Relaxed structures: Sr3Lu4O9

In Sr3Lu4O9, every Lu atom was replaced by Y, In, La or Er. Each began in the structure of Sr3Lu4O9, and the atoms and the lattice relaxed within its symmetry.

Sr3In4O9 (R3), relaxed in PBEsol (VASP):
{"group": "R3", "cell": {"a": 5.782, "c": 24.317}, "sites": [["In", "3a", 0, 0, 0.1317], ["In", "3a", 0, 0, 0.2553], ["In", "3a", 0, 0, 0.5715], ["In", "3a", 0, 0, 0.6943], ["O", "9b", 0.0041, 0.5836, 0.4145], ["O", "9b", 0.012, 0.4168, 0.8557], ["O", "9b", 0.0758, 0.7191, 0.298], ["Sr", "3a", 0, 0, 0.0013], ["Sr", "3a", 0, 0, 0.4327], ["Sr", "3a", 0, 0, 0.8292]]}

Sr3In4O9 (R3), relaxed in r2SCAN (our DFT code):
{"group": "R3", "cell": {"a": 5.787, "c": 24.307}, "sites": [["In", "3a", 0, 0, 0.1318], ["In", "3a", 0, 0, 0.2553], ["In", "3a", 0, 0, 0.5715], ["In", "3a", 0, 0, 0.6944], ["O", "9b", 0.0037, 0.5788, 0.4145], ["O", "9b", 0.0121, 0.4189, 0.8559], ["O", "9b", 0.0792, 0.7234, 0.2982], ["Sr", "3a", 0, 0, 0.0008], ["Sr", "3a", 0, 0, 0.4312], ["Sr", "3a", 0, 0, 0.8296]]}

Sr3La4O9 (R3), relaxed in HSE06 (our DFT code):
{"group": "R3", "cell": {"a": 6.203, "c": 26.735}, "sites": [["La", "3a", 0, 0, 0.3033], ["La", "3a", 0, 0, 0.4316], ["La", "3a", 0, 0, 0.74], ["La", "3a", 0, 0, 0.8699], ["O", "9b", 0.017, 0.7099, 0.3697], ["O", "9b", 0.0518, 0.7061, 0.9178], ["O", "9b", 0.0543, 0.3453, 0.4788], ["Sr", "3a", 0, 0, 0.0015], ["Sr", "3a", 0, 0, 0.1727], ["Sr", "3a", 0, 0, 0.5614]]}

Sr3La4O9 (R3), relaxed in PBEsol (VASP):
{"group": "R3", "cell": {"a": 6.172, "c": 26.535}, "sites": [["La", "3a", 0, 0, 0.3037], ["La", "3a", 0, 0, 0.4314], ["La", "3a", 0, 0, 0.7405], ["La", "3a", 0, 0, 0.8701], ["O", "9b", 0.0168, 0.7099, 0.3697], ["O", "9b", 0.0529, 0.7065, 0.9178], ["O", "9b", 0.0558, 0.3458, 0.4789], ["Sr", "3a", 0, 0, 0.0008], ["Sr", "3a", 0, 0, 0.1728], ["Sr", "3a", 0, 0, 0.5611]]}

Sr3La4O9 (R3), relaxed in r2SCAN (our DFT code):
{"group": "R3", "cell": {"a": 6.215, "c": 26.779}, "sites": [["La", "3a", 0, 0, 0.13], ["La", "3a", 0, 0, 0.2599], ["La", "3a", 0, 0, 0.5685], ["La", "3a", 0, 0, 0.6965], ["O", "9b", 0.0104, 0.3872, 0.854], ["O", "9b", 0.0128, 0.6274, 0.4155], ["O", "9b", 0.0415, 0.6826, 0.297], ["Sr", "3a", 0, 0, 0.4394], ["Sr", "3a", 0, 0, 0.827], ["Sr", "3a", 0, 0, 0.9995]]}

Sr3In4O9 (R3), held on the lattice of Sr3Lu4O9, relaxed in HSE06 (our DFT code):
{"group": "R3", "cell": {"a": 5.868, "c": 24.797}, "sites": [["In", "3a", 0, 0, 0.3056], ["In", "3a", 0, 0, 0.4283], ["In", "3a", 0, 0, 0.7445], ["In", "3a", 0, 0, 0.868], ["O", "9b", 0.0248, 0.6106, 0.036], ["O", "9b", 0.0861, 0.3467, 0.4774], ["O", "9b", 0.0896, 0.7529, 0.9189], ["Sr", "3a", 0, 0, 0.1718], ["Sr", "3a", 0, 0, 0.5661], ["Sr", "3a", 0, 0, 0.9984]]}

Sr3In4O9 (R3), held on the lattice of Sr3Lu4O9, relaxed in PBEsol (VASP):
{"group": "R3", "cell": {"a": 5.843, "c": 24.651}, "sites": [["In", "3a", 0, 0, 0.3057], ["In", "3a", 0, 0, 0.4283], ["In", "3a", 0, 0, 0.7448], ["In", "3a", 0, 0, 0.8682], ["O", "9b", 0.0246, 0.6143, 0.0358], ["O", "9b", 0.0842, 0.3459, 0.4776], ["O", "9b", 0.0868, 0.7495, 0.9188], ["Sr", "3a", 0, 0, 0.1715], ["Sr", "3a", 0, 0, 0.566], ["Sr", "3a", 0, 0, 0.9983]]}

Sr3In4O9 (R3), held on the lattice of Sr3Lu4O9, relaxed in r2SCAN (our DFT code):
{"group": "R3", "cell": {"a": 5.862, "c": 24.71}, "sites": [["In", "3a", 0, 0, 0.3055], ["In", "3a", 0, 0, 0.4284], ["In", "3a", 0, 0, 0.7447], ["In", "3a", 0, 0, 0.8681], ["O", "9b", 0.0241, 0.6101, 0.0357], ["O", "9b", 0.0868, 0.346, 0.4775], ["O", "9b", 0.0912, 0.7543, 0.9188], ["Sr", "3a", 0, 0, 0.1712], ["Sr", "3a", 0, 0, 0.5671], ["Sr", "3a", 0, 0, 0.9986]]}
